Relaxed structures: Pm-3m TbZn(100) on Im-3m W(100)

4 cells of TbZn(100) on 5 of W(100), with [001] along [02-1]; the film is strained by −0.4% and −0.4% in the plane and +0.4% along its normal. The learned potential PET-MAD placed the film on the substrate, for up to three pairs of terminations. DFT then relaxed up to 6 Å on each side of the interface, with the rest of the substrate held and the rest of the film rigid, and the same atoms of each slab alone.

The interface (16 Tb, 40 W and 16 Zn atoms), relaxed in r2SCAN+rVV10:
72
Lattice="3.1589 6.3177 0 -6.3177 3.1589 0 0 0 38.4" pbc="T T F"
W -1.573 1.579 6.782
W -4.732 4.738 6.782
W -1.573 4.738 6.782
W 1.586 4.738 6.782
W -1.573 7.897 6.782
W -6.315 3.159 8.177
W -3.156 3.159 8.177
W 0.002 3.159 8.177
W -3.156 6.318 8.177
W 0.002 6.318 8.177
W -1.579 1.58 9.828
W -4.738 4.738 9.828
W -1.579 4.738 9.828
W 1.58 4.738 9.828
W -1.579 7.897 9.828
W 0 0 11.371
W -3.159 3.159 11.371
W 0 3.159 11.371
W -3.159 6.318 11.371
W 0 6.318 11.371
W -1.579 1.58 12.969
W -4.739 4.74 12.967
W -1.581 4.738 12.967
W 1.581 4.74 12.967
W -1.578 7.896 12.967
W 0.001 0.012 14.543
W -3.161 3.148 14.543
W -0.012 3.161 14.543
W -3.159 6.318 14.513
W 0.011 6.316 14.543
W -4.745 4.747 16.127
W -1.588 4.732 16.127
W 1.586 4.745 16.126
W -1.573 7.89 16.127
W -1.58 1.58 16.186
W -3.159 6.32 17.561
W -3.247 3.109 17.67
W -6.23 3.209 17.671
W -0.052 3.248 17.671
W 0.049 6.231 17.669
Zn -1.807 4.672 19.08
Zn 1.801 4.807 19.079
Zn -4.806 4.964 19.076
Zn -1.51 7.671 19.083
Tb -1.581 1.583 20.033
Tb -4.745 3.165 21.238
Tb -0.005 4.75 21.238
Tb -3.166 6.323 21.196
Zn 0.617 2.318 22.835
Zn -2.315 3.789 22.834
Zn 2.304 5.702 22.837
Zn -0.63 7.176 22.836
Tb -1.585 1.588 24.668
Tb -4.744 3.167 24.668
Tb -0.006 4.747 24.668
Tb -3.165 6.326 24.668
Zn 0.784 2.378 26.449
Zn -2.375 3.957 26.449
Zn 2.363 5.536 26.449
Zn -0.796 7.116 26.449
Tb -1.586 1.586 28.218
Tb -4.745 3.165 28.218
Tb -0.007 4.745 28.218
Tb -3.165 6.324 28.218
Zn 0.783 2.376 30.068
Zn -2.376 3.956 30.068
Zn 2.362 5.535 30.068
Zn -0.797 7.115 30.068
Tb -1.589 1.58 31.716
Tb -4.747 3.16 31.716
Tb -0.009 4.739 31.716
Tb -3.168 6.319 31.716

The strained slab of Pm-3m TbZn(100) alone (16 Tb and 16 Zn atoms), relaxed in r2SCAN+rVV10:
32
Lattice="3.1589 6.3177 0 -6.3177 3.1589 0 0 0 25.6" pbc="T T F"
Zn 1.249 2.545 6.568
Zn -2.531 4.436 6.568
Zn 2.508 5.064 6.567
Zn -1.272 6.954 6.568
Tb -1.591 1.591 7.871
Tb -4.75 3.17 8.22
Tb -0.011 4.75 8.233
Tb -3.17 6.33 8.546
Zn 0.556 2.301 10.027
Zn -2.312 3.735 10.027
Zn 2.289 5.766 10.028
Zn -0.579 7.2 10.027
Tb -1.591 1.592 11.883
Tb -4.75 3.172 11.883
Tb -0.012 4.751 11.883
Tb -3.171 6.331 11.883
Zn 0.778 2.382 13.663
Zn -2.381 3.961 13.663
Zn 2.357 5.541 13.663
Zn -0.802 7.12 13.663
Tb -1.592 1.59 15.433
Tb -4.751 3.17 15.433
Tb -0.012 4.749 15.433
Tb -3.171 6.329 15.433
Zn 0.777 2.381 17.283
Zn -2.382 3.96 17.283
Zn 2.356 5.54 17.283
Zn -0.803 7.119 17.283
Tb -1.595 1.585 18.93
Tb -4.753 3.164 18.93
Tb -0.015 4.744 18.93
Tb -3.174 6.323 18.93

The interface (16 Tb, 40 W and 16 Zn atoms), relaxed in r2SCAN+rVV10:
72
Lattice="3.1589 6.3177 0 -6.3177 3.1589 0 0 0 40.32" pbc="T T F"
W -1.573 1.579 7.411
W -4.732 4.738 7.411
W -1.573 4.738 7.411
W 1.586 4.738 7.411
W -1.573 7.897 7.411
W -6.315 3.159 8.806
W -3.156 3.159 8.806
W 0.002 3.159 8.806
W -3.156 6.318 8.806
W 0.002 6.318 8.806
W -1.579 1.58 10.456
W -4.738 4.738 10.456
W -1.579 4.738 10.456
W 1.58 4.738 10.456
W -1.579 7.897 10.456
W 0 0 12
W -3.159 3.159 12
W 0 3.159 12
W -3.159 6.318 12
W 0 6.318 12
W -1.579 1.58 13.596
W -4.742 4.741 13.603
W -1.581 4.735 13.603
W 1.582 4.743 13.603
W -1.575 7.895 13.603
W -6.312 3.163 15.158
W -3.164 3.155 15.157
W -0.004 3.164 15.158
W -3.159 6.318 15.165
W 0.004 6.313 15.157
W -1.579 1.58 16.728
W -1.601 4.732 16.798
W 1.602 4.746 16.798
W -4.745 4.761 16.798
W -1.573 7.876 16.798
W -3.186 3.124 18.246
W -6.29 3.197 18.248
W -0.036 3.186 18.247
W 0.037 6.291 18.246
W -3.159 6.319 18.349
Tb -1.712 4.405 20.38
Tb -5.075 4.873 20.386
Tb 1.711 5.079 20.384
Tb -1.241 7.767 20.381
Zn -1.575 1.579 22.388
Zn -3.161 6.325 22.379
Zn -4.758 3.148 22.7
Zn -0.003 4.723 22.7
Tb 0.761 2.421 24.199
Tb -2.438 3.918 24.192
Tb 2.418 5.547 24.2
Tb -0.769 7.041 24.193
Zn -1.586 1.573 26.014
Zn -4.745 3.153 26.014
Zn -0.007 4.732 26.014
Zn -3.166 6.312 26.014
Tb 0.783 2.363 27.794
Tb -2.376 3.942 27.794
Tb 2.362 5.522 27.794
Tb -0.796 7.101 27.794
Zn -1.584 1.575 29.569
Zn -4.742 3.154 29.569
Zn -0.004 4.734 29.569
Zn -3.163 6.313 29.569
Tb 0.781 2.357 31.367
Tb -2.378 3.937 31.367
Tb 2.361 5.516 31.367
Tb -0.798 7.096 31.367
Zn -1.585 1.568 32.99
Zn -4.743 3.148 32.99
Zn -0.005 4.727 32.99
Zn -3.164 6.306 32.99

The strained slab of Pm-3m TbZn(100) alone (16 Tb and 16 Zn atoms), relaxed in r2SCAN+rVV10:
32
Lattice="3.1589 6.3177 0 -6.3177 3.1589 0 0 0 25.6" pbc="T T F"
Tb 0.784 2.367 6.648
Tb -2.376 3.946 6.649
Tb 2.364 5.525 6.648
Tb -0.796 7.104 6.649
Zn -1.585 1.578 8.282
Zn -4.744 3.157 8.283
Zn -0.005 4.736 8.283
Zn -3.165 6.316 8.285
Tb 0.784 2.367 10.15
Tb -2.375 3.946 10.15
Tb 2.363 5.526 10.15
Tb -0.795 7.106 10.15
Zn -1.585 1.578 11.95
Zn -4.744 3.158 11.95
Zn -0.006 4.737 11.95
Zn -3.165 6.316 11.95
Tb 0.784 2.368 13.73
Tb -2.375 3.947 13.73
Tb 2.363 5.527 13.73
Tb -0.795 7.106 13.73
Zn -1.583 1.58 15.505
Zn -4.741 3.159 15.505
Zn -0.003 4.739 15.505
Zn -3.162 6.318 15.505
Tb 0.782 2.362 17.303
Tb -2.377 3.942 17.303
Tb 2.362 5.521 17.303
Tb -0.797 7.101 17.303
Zn -1.584 1.573 18.926
Zn -4.742 3.152 18.926
Zn -0.004 4.732 18.926
Zn -3.163 6.311 18.926
